Relaxed crystal structures

ZrSiS (P4/nmm), no spin, relaxed in r2SCAN:
{"group": "P4/nmm", "origin": 2, "cell": {"a": 3.551, "c": 8.142}, "sites": [["Zr", "2c", 0.25, 0.25, 0.2684], ["Si", "2a", 0.75, 0.25, 0], ["S", "2c", 0.25, 0.25, 0.6228]]}

Nb4Cr2Si5 (Ibam), relaxed in PBEsol:
{"group": "Ibam", "cell": {"a": 7.801, "b": 16.145, "c": 4.9}, "sites": [["Nb", "8j", 0.1123, 0.1432, 0], ["Nb", "8j", 0.2441, 0.4365, 0], ["Cr", "8g", 0, 0.3066, 0.25], ["Si", "4a", 0, 0, 0.25], ["Si", "8j", 0.0829, 0.5707, 0], ["Si", "8j", 0.2064, 0.782, 0]]}
